Relaxed structures: Li2HgSiSe4

In Li2HgSiSe4, a fraction x of the Li atoms was replaced by Na. Every composition used one cell of 8 atoms with 2 of these sites, and the atoms and the lattice relaxed.

Li2HgSiSe4 (I-42m), relaxed in PBEsol+D3(BJ) (GPAW):
{"group": "I-42m", "cell": {"a": 5.678, "c": 11.274}, "sites": [["Hg", "2a", 0, 0, 0], ["Li", "4d", 0, 0.5, 0.25], ["Se", "8i", 0.2207, 0.2207, 0.6263], ["Si", "2b", 0, 0, 0.5]]}

Li2HgSiSe4 (I-42m), relaxed in r2SCAN+D3(BJ)-ATM (our DFT code):
{"group": "I-42m", "cell": {"a": 5.745, "c": 11.419}, "sites": [["Hg", "2a", 0, 0, 0], ["Li", "4d", 0, 0.5, 0.25], ["Se", "8i", 0.2188, 0.2188, 0.6244], ["Si", "2b", 0, 0, 0.5]]}

Li2HgSiSe4 (I-42m), relaxed in rMS-RPBEl (VASP):
{"group": "I-42m", "cell": {"a": 5.823, "c": 11.788}, "sites": [["Hg", "2a", 0, 0, 0], ["Li", "4d", 0, 0.5, 0.25], ["Se", "8i", 0.2184, 0.2184, 0.6209], ["Si", "2b", 0, 0, 0.5]]}

Li2HgSiSe4 (I-42m), relaxed in HISS (our DFT code):
{"group": "I-42m", "cell": {"a": 5.715, "c": 11.58}, "sites": [["Hg", "2a", 0, 0, 0], ["Li", "4d", 0, 0.5, 0.25], ["Se", "8i", 0.2194, 0.2194, 0.6218], ["Si", "2b", 0, 0, 0.5]]}

NaLiHgSiSe4 (I-4), relaxed in PBEsol (our DFT code):
{"group": "I-4", "cell": {"a": 5.756, "c": 12.41}, "sites": [["Hg", "2a", 0, 0, 0], ["Li", "2c", 0, 0.5, 0.25], ["Na", "2d", 0, 0.5, 0.75], ["Se", "8g", 0.2014, 0.7627, 0.3863], ["Si", "2b", 0, 0, 0.5]]}

NaLiHgSiSe4 (I-4), relaxed in PBEsol+D3(BJ) (GPAW):
{"group": "I-4", "cell": {"a": 5.698, "c": 12.216}, "sites": [["Hg", "2a", 0, 0, 0], ["Li", "2c", 0, 0.5, 0.25], ["Na", "2d", 0, 0.5, 0.75], ["Se", "8g", 0.2018, 0.762, 0.3844], ["Si", "2b", 0, 0, 0.5]]}

NaLiHgSiSe4 (I-4), relaxed in r2SCAN+D3(BJ)-ATM (our DFT code):
{"group": "I-4", "cell": {"a": 5.784, "c": 12.266}, "sites": [["Hg", "2a", 0, 0, 0], ["Li", "2c", 0, 0.5, 0.25], ["Na", "2d", 0, 0.5, 0.75], ["Se", "8g", 0.2009, 0.7652, 0.3854], ["Si", "2b", 0, 0, 0.5]]}

NaLiHgSiSe4 (I-4), relaxed in rMS-RPBEl (VASP):
{"group": "I-4", "cell": {"a": 5.878, "c": 12.651}, "sites": [["Hg", "2a", 0, 0, 0], ["Li", "2c", 0, 0.5, 0.25], ["Na", "2d", 0, 0.5, 0.75], ["Se", "8g", 0.2007, 0.7663, 0.3887], ["Si", "2b", 0, 0, 0.5]]}

NaLiHgSiSe4 (I-4), relaxed in HISS (our DFT code):
{"group": "I-4", "cell": {"a": 5.757, "c": 12.445}, "sites": [["Hg", "2a", 0, 0, 0], ["Li", "2c", 0, 0.5, 0.25], ["Na", "2d", 0, 0.5, 0.75], ["Se", "8g", 0.2018, 0.7649, 0.3879], ["Si", "2b", 0, 0, 0.5]]}

NaLiHgSiSe4 (I-4), relaxed in HSE06 (VASP):
{"group": "I-4", "cell": {"a": 5.801, "c": 12.435}, "sites": [["Hg", "2a", 0, 0, 0], ["Li", "2c", 0, 0.5, 0.25], ["Na", "2d", 0, 0.5, 0.75], ["Se", "8g", 0.2006, 0.7653, 0.3871], ["Si", "2b", 0, 0, 0.5]]}

Na2HgSiSe4 (I-42m), relaxed in PBEsol (our DFT code):
{"group": "I-42m", "cell": {"a": 5.753, "c": 13.443}, "sites": [["Hg", "2a", 0, 0, 0], ["Na", "4d", 0, 0.5, 0.25], ["Se", "8i", 0.2194, 0.2194, 0.6054], ["Si", "2b", 0, 0, 0.5]]}

Na2HgSiSe4 (I-42m), relaxed in PBEsol+D3(BJ) (GPAW):
{"group": "I-42m", "cell": {"a": 5.678, "c": 13.291}, "sites": [["Hg", "2a", 0, 0, 0], ["Na", "4d", 0, 0.5, 0.25], ["Se", "8i", 0.2201, 0.2201, 0.6072], ["Si", "2b", 0, 0, 0.5]]}

Na2HgSiSe4 (I-42m), relaxed in r2SCAN+D3(BJ)-ATM (our DFT code):
{"group": "I-42m", "cell": {"a": 5.776, "c": 13.289}, "sites": [["Hg", "2a", 0, 0, 0], ["Na", "4d", 0, 0.5, 0.25], ["Se", "8i", 0.2179, 0.2179, 0.6063], ["Si", "2b", 0, 0, 0.5]]}

Na2HgSiSe4 (I-42m), relaxed in HISS (our DFT code):
{"group": "I-42m", "cell": {"a": 5.76, "c": 13.432}, "sites": [["Hg", "2a", 0, 0, 0], ["Na", "4d", 0, 0.5, 0.25], ["Se", "8i", 0.2184, 0.2184, 0.6042], ["Si", "2b", 0, 0, 0.5]]}
